Relaxed surfaces of BiGa2O4 (I41/amd)

Miller indices refer to the conventional cell with roughly a = 6.2 Å, c = 22.0 Å. A slab's termination, or an adsorbate's site, needn't be the most stable one. Unless it was free, the lattice is the bulk crystal's, which may come from another functional.

A (001) slab (8 Bi, 16 Ga and 32 O atoms), relaxed in r2SCAN:
56
Lattice="8.8711 0 0 0 8.8711 0 0 0 25.815" pbc="T T F"
Bi 7.824 7.751 7.639
Bi 1.212 1.147 7.679
O 6.78 4.443 8.946
O 4.471 2.17 8.976
O 4.452 6.75 9.014
O 2.181 4.503 9.083
O 6.776 8.808 9.138
O 2.21 0.068 9.172
O 0.12 2.169 9.157
O 8.869 6.74 9.167
Ga 5.567 3.373 9.78
Ga 3.374 5.589 9.915
Ga 3.51 1.218 10.147
Ga 7.735 5.453 10.081
Ga 5.487 7.71 10.113
Ga 7.782 1.126 10.209
Ga 1.252 3.452 10.18
Ga 1.181 7.744 10.269
O 4.528 4.461 10.933
O 6.64 2.292 10.987
O 4.488 0.014 11.144
O 2.263 2.203 11.132
O 8.844 4.397 11.137
O 6.657 6.608 11.097
O 2.354 6.688 11.129
O 0.067 0.049 11.171
Bi 5.47 5.447 12.748
Bi 7.637 3.275 12.839
Bi 1.234 1.161 12.976
Bi 3.401 7.86 13.067
O 8.804 4.387 14.644
O 0.027 0.038 14.678
O 6.608 2.233 14.683
O 4.383 4.421 14.671
O 6.517 6.619 14.686
O 2.214 6.699 14.718
O 2.232 2.144 14.828
O 4.344 8.845 14.882
Ga 7.691 5.562 15.546
Ga 7.619 0.984 15.635
Ga 1.089 3.31 15.606
Ga 5.361 3.217 15.668
Ga 3.384 5.597 15.702
Ga 1.136 7.854 15.734
Ga 5.497 7.718 15.9
Ga 3.305 1.063 16.035
O 6.661 4.367 16.643
O 0.002 6.567 16.648
O 8.751 2.267 16.658
O 2.095 4.498 16.677
O 6.69 8.804 16.732
O 4.4 2.266 16.839
O 4.419 6.557 16.801
O 2.091 8.864 16.869
Bi 7.659 3.289 18.136
Bi 1.047 5.555 18.176

A (001) slab (4 Bi, 8 Ga and 16 O atoms), relaxed in r2SCAN with the first 10 atoms held:
28
Lattice="6.2728 0 0 0 6.2728 0 0 0 23.9725" pbc="T T F"
Ga 1.577 3.145 10.085
Ga 4.696 3.145 10.085
Ga 1.577 6.264 10.085
Ga 4.696 6.264 10.085
O 0 0.046 11.098
O 3.136 0.044 11.079
O 0 3.091 11.098
O 3.136 3.092 11.079
Bi 0 1.568 12.875
Bi 3.136 1.568 12.94
Bi 0 4.705 7.312
Bi 0 1.568 7.391
O 1.494 1.568 9.026
O 4.779 1.568 9.026
O 1.474 4.705 9.035
O 4.798 4.705 9.035
O 0 0.046 14.443
O 0 3.09 14.443
O 3.136 0.039 14.453
O 3.136 3.097 14.453
Ga 1.559 3.146 15.596
Ga 4.714 3.146 15.596
Ga 1.559 6.263 15.596
Ga 4.714 6.263 15.596
O 1.57 1.568 16.444
O 4.703 1.568 16.444
O 1.567 4.705 16.439
O 4.706 4.705 16.439

A (112) slab (12 Bi, 24 Ga and 48 O atoms), relaxed in r2SCAN:
84
Lattice="8.8711 0 0 0 12.1299 0 0 0 26.8451" pbc="T T F"
Ga 5.574 7.329 7.029
O 1.33 1.36 7.674
Ga 4.529 3.447 7.804
O 3.86 7.033 7.883
Bi 2.792 12.057 7.855
O 4.375 1.343 7.991
Bi 1.957 5.43 8.129
O 6.48 8.442 8.591
O 8.681 5.935 8.67
O 6.108 3.167 8.83
O 3.655 9.792 9.129
Ga 5.555 1.514 9.431
Ga 1.236 1.949 9.399
O 1.405 3.807 9.412
Ga 7.641 7.304 9.394
Ga 3.545 7.935 9.419
O 6.63 0.122 9.862
O 2.327 0.405 9.899
O 2.278 6.611 9.912
Bi 7.946 4.266 10.023
Bi 5.534 9.993 10.083
O 6.519 6.028 10.221
O 8.72 1.964 10.576
O 8.783 8.034 10.715
O 4.431 1.936 10.895
O 4.633 8.102 10.941
Ga 7.772 0.587 11.257
Ga 1.1 6.731 11.33
Ga 3.354 0.506 11.436
Ga 5.514 6.643 11.622
O 8.858 5.351 11.909
O 4.552 11.299 11.901
O 8.787 11.385 12.038
O 4.399 5.315 12.225
Bi 5.556 3.19 12.412
Bi 7.746 9.234 12.421
O 6.655 1.149 12.672
O 2.214 1.079 12.765
O 2.142 7.203 12.778
O 6.762 7.211 12.9
Ga 5.634 11.873 13.323
Ga 7.865 5.801 13.44
Ga 1.006 11.971 13.405
Ga 3.237 5.899 13.522
O 2.109 10.561 13.945
O 6.658 4.563 14.08
O 6.729 10.569 14.067
O 2.217 4.493 14.173
Bi 3.315 2.453 14.433
Bi 1.125 8.538 14.424
O 4.472 0.327 14.62
O 0.084 6.388 14.808
O 0.013 0.291 14.936
O 4.32 6.473 14.944
Ga 3.357 11.129 15.223
Ga 5.518 5.136 15.409
Ga 7.771 11.041 15.515
Ga 1.099 5.056 15.588
O 4.44 3.706 15.95
O 4.238 9.67 15.904
O 0.089 9.738 16.13
O 0.151 3.678 16.269
O 2.352 11.744 16.624
Bi 0.925 1.376 16.822
Bi 3.337 7.779 16.762
O 6.544 5.237 16.946
O 6.593 11.161 16.933
O 2.241 5.52 16.983
O 7.467 1.835 17.433
Ga 7.635 3.693 17.446
Ga 3.316 4.128 17.414
Ga 5.326 9.837 17.427
Ga 1.23 10.468 17.451
O 5.216 7.98 17.716
O 2.763 2.475 18.015
O 0.19 11.837 18.176
O 2.391 9.33 18.254
Bi 6.914 0.212 18.716
O 4.496 4.299 18.855
Ga 4.342 2.196 19.042
Bi 6.079 5.715 18.99
O 5.011 10.739 18.962
O 7.541 4.282 19.171
Ga 3.297 10.443 19.816

A (101) slab (8 Bi, 16 Ga and 32 O atoms), relaxed in r2SCAN with the first 21 atoms held:
56
Lattice="6.2728 0 0 -3.1364 11.7174 0 0 0 26.5478" pbc="T T F"
Ga -0.009 7.741 12.025
Ga 3.145 7.741 12.025
O 0.044 2.838 12.3
O 3.092 2.838 12.3
O -1.568 8.685 12.343
O 1.568 8.702 12.349
Bi 1.568 4.631 12.798
O 1.568 0.472 13.318
O 4.705 0.49 13.322
O 0.046 6.343 13.274
O 3.091 6.343 13.274
Ga -0.009 1.463 13.536
Ga 3.145 1.463 13.536
Bi 1.568 10.007 14.292
Bi -1.568 10.07 14.309
Ga -0.009 6.897 15.065
Ga 3.145 6.897 15.065
O 0.046 2.016 15.327
O 3.091 2.016 15.327
O -1.568 7.869 15.279
O 1.568 7.887 15.283
O 4.703 2.316 7.215
Ga 0.215 2.966 7.505
Ga 2.918 2.965 7.505
O 1.566 1.501 7.563
O 1.569 7.218 8.006
Bi 4.704 0.077 8.244
O -1.568 8.744 8.338
Ga 0.168 8.253 8.8
Ga 2.969 8.252 8.801
Bi -1.569 11.471 8.855
O 1.569 9.577 8.99
O 0.061 3.586 9.301
O 3.072 3.586 9.3
Bi 1.567 5.444 9.639
O 4.703 1.248 10.17
O 0.049 7.137 10.307
O 3.087 7.136 10.308
O 1.567 1.26 10.428
Ga -0.022 2.276 10.559
Ga 3.156 2.277 10.559
Bi 1.557 3.696 15.953
O 0.103 5.512 16.223
O -1.66 11.314 16.21
O 1.438 11.367 16.217
O 3.135 5.54 16.29
Ga -0.116 0.595 16.565
Ga 3.028 0.645 16.583
O 2.726 1.614 18.073
O 0.803 3.798 18.146
Ga 0.187 5.603 18.113
Ga 3.256 6.024 18.071
O -0.223 1.005 18.304
O 1.679 6.448 18.732
O -1.43 5.977 18.816
Bi 1.164 2.082 19.303

A (116) slab (16 Bi, 32 Ga and 64 O atoms), relaxed in r2SCAN:
112
Lattice="8.8711 0 0 0 17.4507 0 0 0 26.0607" pbc="T T F"
O 6.671 6.607 7.447
O 2.2 15.333 7.447
O 2.051 1.154 7.528
O 6.82 9.879 7.528
Bi 1.242 2.991 7.994
Bi 7.629 11.716 7.994
Ga 6.83 8.243 8.195
Ga 2.041 16.968 8.195
O 4.144 4.924 8.636
O 4.727 13.65 8.636
Ga 5.496 6.082 8.71
Ga 3.375 14.808 8.71
O 8.747 4.899 8.905
O 0.124 13.624 8.905
O 8.571 8.084 9.116
O 0.3 16.809 9.116
O 5.169 7.943 9.167
O 3.702 16.668 9.167
Bi 7.838 1.235 9.337
Bi 1.034 9.96 9.337
Ga 0.505 6.501 9.394
Ga 8.366 15.227 9.394
O 2.098 3.196 10.029
O 6.773 11.921 10.029
Ga 3.151 4.76 10.119
Ga 5.721 13.485 10.119
O 6.5 2.962 10.175
O 2.139 6.36 10.161
O 2.371 11.688 10.175
O 6.732 15.085 10.161
Ga 7.616 4.429 10.286
Ga 1.255 13.154 10.286
O 6.517 5.879 10.359
O 2.354 14.604 10.359
Bi 3.656 8.305 10.692
Bi 5.215 17.031 10.692
O 8.699 1.45 11.35
O 0.172 10.176 11.35
Ga 1.101 2.865 11.575
Ga 5.311 2.964 11.642
O 4.212 4.454 11.629
Ga 7.77 11.59 11.575
Ga 3.561 11.689 11.642
O 4.659 13.179 11.629
O 4.264 1.43 11.701
O 8.856 4.328 11.669
O 4.607 10.156 11.701
O 0.015 13.053 11.669
Bi 5.427 6.383 12.303
Bi 3.444 15.108 12.303
Ga 7.581 1.329 12.908
O 2.429 8.627 12.932
Ga 1.29 10.054 12.908
O 6.442 17.353 12.932
O 6.578 2.888 13.025
O 6.729 8.338 13.036
O 2.293 11.614 13.025
O 2.142 17.063 13.036
O 2.006 2.599 13.128
O 6.865 11.324 13.128
Ga 3.145 1.172 13.153
Ga 5.726 9.897 13.153
Bi 7.88 4.843 13.758
Bi 0.991 13.569 13.758
O 8.699 1.07 14.359
O 0.224 6.772 14.432
O 4.45 6.898 14.392
Ga 7.996 8.262 14.419
O 0.172 9.795 14.359
O 8.647 15.497 14.432
O 4.421 15.623 14.392
Ga 0.875 16.987 14.419
Ga 3.334 8.361 14.486
Ga 5.537 17.086 14.486
O 4.264 1.05 14.71
O 4.608 9.775 14.71
Bi 0.78 2.92 15.369
Bi 8.092 11.646 15.369
O 6.79 5.347 15.701
O 2.081 14.073 15.701
Ga 5.691 6.797 15.775
Ga 3.18 15.522 15.775
O 2.297 4.866 15.9
Ga 1.285 6.466 15.942
O 6.806 8.264 15.885
O 6.574 13.591 15.9
Ga 7.586 15.191 15.942
O 2.065 16.989 15.885
O 2.337 8.03 16.032
O 6.534 16.755 16.032
Bi 3.402 1.266 16.723
Ga 3.93 4.725 16.667
Bi 5.469 9.991 16.723
Ga 4.941 13.45 16.667
O 4.736 3.142 16.944
O 8.137 3.283 16.893
O 4.135 11.867 16.944
O 0.734 12.008 16.893
O 4.559 6.327 17.155
O 4.312 15.052 17.155
Ga 7.811 5.143 17.35
O 0.292 6.302 17.425
Ga 1.06 13.869 17.35
O 8.579 15.027 17.425
Ga 6.477 2.983 17.866
Ga 2.394 11.709 17.866
Bi 3.194 8.235 18.067
Bi 5.677 16.96 18.067
O 6.486 1.346 18.533
O 2.385 10.072 18.533
O 6.636 4.619 18.613
O 2.235 13.344 18.613
